Relaxed structures: P63mc CdS(11-20) on Fm-3m Na2Se(110)

2 cells of CdS(11-20) on 3 of Na2Se(110), with [0001] along [001]; the film is strained by −0.4% and −0.6% in the plane and +0.7% along its normal. The learned potential PET-MAD placed the film on the substrate, for up to three pairs of terminations. DFT then relaxed up to 6 Å on each side of the interface, with the rest of the substrate held and the rest of the film rigid, and the same atoms of each slab alone.

The interface (36 Cd, 48 Na, 36 S and 24 Se atoms), relaxed in r2SCAN+rVV10:
144
Lattice="0 6.7356 0 -14.2883 0 0 0 0 50.4" pbc="T T F"
Na -14.284 1.824 7.254
Na -9.521 1.824 7.254
Na -4.758 1.824 7.254
Se -11.902 3.365 7.261
Se -7.139 3.365 7.261
Se -2.377 3.365 7.261
Na -14.284 4.904 7.261
Na -9.521 4.904 7.261
Na -4.758 4.904 7.261
Se -9.527 0.001 9.501
Se -4.764 0.001 9.501
Se -0.001 0.001 9.501
Na -11.907 1.697 9.59
Na -7.145 1.697 9.59
Na -2.382 1.697 9.59
Na -11.909 5.037 9.586
Na -7.146 5.037 9.586
Na -2.384 5.037 9.586
Na -9.526 1.684 11.951
Na -4.763 1.684 11.951
Na 0 1.684 11.951
Se -11.907 3.368 11.951
Se -7.144 3.368 11.951
Se -2.381 3.368 11.951
Na -9.526 5.052 11.951
Na -4.763 5.052 11.951
Na 0 5.052 11.951
Se -9.526 0 14.333
Se -4.763 0 14.333
Se 0 0 14.333
Na -11.907 1.684 14.333
Na -7.144 1.684 14.333
Na -2.381 1.684 14.333
Na -11.907 5.052 14.333
Na -7.144 5.052 14.333
Na -2.381 5.052 14.333
Na -9.526 1.684 16.714
Na -4.763 1.684 16.714
Na 0 1.684 16.714
Se -11.907 3.368 16.714
Se -7.144 3.368 16.714
Se -2.381 3.368 16.714
Na -9.526 5.052 16.714
Na -4.763 5.052 16.714
Na 0 5.052 16.714
Se -9.526 0 19.095
Se -4.763 0 19.095
Se 0 0 19.095
Na -11.907 1.684 19.095
Na -7.144 1.684 19.095
Na -2.381 1.684 19.095
Na -11.907 5.052 19.095
Na -7.144 5.052 19.095
Na -2.381 5.052 19.095
Na -9.493 1.731 21.417
Na -4.778 1.667 21.404
Se -7.147 3.334 21.438
Na -9.489 5.001 21.413
Na -4.77 5 21.364
Na -0.027 1.735 21.504
Se -2.384 3.36 21.53
Na -0.035 5.05 21.54
Se -11.904 3.398 21.646
Se -9.335 0.009 23.634
Se -4.871 6.671 23.573
Na -7.059 5.028 23.724
Se -0.026 0.078 23.877
Na -2.549 1.606 23.921
Na -7.043 1.707 23.903
Na -2.522 5.113 23.898
Na -11.867 1.61 23.962
Na -11.862 5.259 24.015
S -8.245 3.795 26.132
S -0.988 3.88 26.174
Cd -8.861 6.307 26.216
Cd -0.84 6.451 26.372
S -11.178 0.576 26.546
S -3.238 0.63 26.555
Cd -10.295 2.801 27.023
Cd -3.043 2.975 27.168
S -7.305 0.477 28.154
Cd -7.143 3.028 28.301
Cd -4.826 6.537 28.25
Cd -14.261 3.108 28.37
S -11.887 3.982 28.538
S -4.826 3.997 28.518
S -0.048 0.585 28.615
Cd -11.979 6.522 28.759
S -8.314 3.908 30.423
Cd -8.245 6.46 30.405
S -3.78 0.569 30.505
S -1.251 3.928 30.473
Cd -10.72 3.127 30.626
Cd -3.642 3.094 30.6
Cd -1.402 6.471 30.552
S -10.63 0.595 30.688
S -7.267 0.571 32.61
S -0.123 0.571 32.61
Cd -7.278 3.119 32.612
Cd -0.134 3.119 32.612
S -12.018 3.939 32.61
S -4.874 3.939 32.61
Cd -12.024 6.486 32.61
Cd -4.879 6.486 32.61
S -10.839 0.571 34.699
S -3.695 0.571 34.699
Cd -10.85 3.119 34.701
Cd -3.706 3.119 34.701
S -8.446 3.939 34.699
S -1.302 3.939 34.699
Cd -8.451 6.486 34.699
Cd -1.307 6.486 34.699
S -7.267 0.571 36.788
S -0.123 0.571 36.788
Cd -7.278 3.119 36.789
Cd -0.134 3.119 36.789
S -12.018 3.939 36.788
S -4.874 3.939 36.788
Cd -12.024 6.486 36.787
Cd -4.879 6.486 36.787
Cd -10.813 3.085 38.826
Cd -3.669 3.085 38.826
Cd -8.473 6.454 38.825
Cd -1.329 6.454 38.825
S -10.867 0.542 38.898
S -3.723 0.542 38.898
S -8.42 3.911 38.903
S -1.276 3.911 38.903
S -7.314 0.543 40.928
S -0.17 0.543 40.928
S -11.973 3.912 40.927
S -4.829 3.912 40.927
Cd -7.23 3.105 41.038
Cd -0.085 3.105 41.038
Cd -12.054 6.473 41.031
Cd -4.91 6.473 41.031
Cd -10.427 2.777 42.546
Cd -3.283 2.777 42.546
Cd -8.857 6.146 42.551
Cd -1.712 6.146 42.551
S -10.974 0.476 43.168
S -3.83 0.476 43.168
S -8.312 3.845 43.172
S -1.168 3.845 43.172

The strained slab of P63mc CdS(11-20) alone (36 Cd and 36 S atoms), relaxed in r2SCAN+rVV10:
72
Lattice="0 6.7356 0 -14.2883 0 0 0 0 30.24" pbc="T T F"
S -8.308 3.853 6.648
S -1.163 3.853 6.648
S -10.971 0.484 6.65
S -3.827 0.484 6.65
Cd -10.423 2.785 7.273
Cd -3.279 2.785 7.273
Cd -8.854 6.155 7.267
Cd -1.71 6.155 7.267
Cd -7.226 3.113 8.782
Cd -0.082 3.113 8.782
Cd -12.05 6.481 8.787
Cd -4.906 6.481 8.787
S -7.311 0.551 8.891
S -0.166 0.551 8.891
S -11.969 3.92 8.893
S -4.825 3.92 8.893
S -10.862 0.55 10.921
S -3.718 0.55 10.921
S -8.416 3.918 10.918
S -1.272 3.918 10.918
Cd -10.81 3.093 10.993
Cd -3.665 3.093 10.993
Cd -8.469 6.461 10.993
Cd -1.325 6.461 10.993
S -7.264 0.578 13.03
S -0.119 0.578 13.03
Cd -7.274 3.126 13.032
Cd -0.13 3.126 13.032
S -12.014 3.946 13.03
S -4.87 3.946 13.03
Cd -12.02 6.493 13.03
Cd -4.876 6.493 13.03
S -10.836 0.578 15.119
S -3.692 0.578 15.119
Cd -10.846 3.126 15.121
Cd -3.702 3.126 15.121
S -8.442 3.946 15.119
S -1.298 3.946 15.119
Cd -8.448 6.493 15.118
Cd -1.304 6.493 15.118
S -7.264 0.578 17.208
S -0.119 0.578 17.208
Cd -7.274 3.126 17.209
Cd -0.13 3.126 17.209
S -12.014 3.946 17.208
S -4.87 3.946 17.208
Cd -12.02 6.493 17.207
Cd -4.876 6.493 17.207
Cd -10.809 3.092 19.245
Cd -3.665 3.092 19.245
Cd -8.469 6.46 19.245
Cd -1.325 6.46 19.245
S -10.863 0.548 19.318
S -3.719 0.548 19.318
S -8.416 3.917 19.323
S -1.272 3.917 19.323
S -7.31 0.55 21.348
S -0.166 0.55 21.348
S -11.969 3.919 21.347
S -4.825 3.919 21.347
Cd -7.226 3.111 21.458
Cd -0.082 3.111 21.458
Cd -12.05 6.48 21.451
Cd -4.906 6.48 21.451
Cd -10.424 2.784 22.966
Cd -3.28 2.784 22.966
Cd -8.853 6.153 22.971
Cd -1.709 6.153 22.971
S -10.97 0.483 23.589
S -3.826 0.483 23.589
S -8.308 3.851 23.592
S -1.164 3.851 23.592
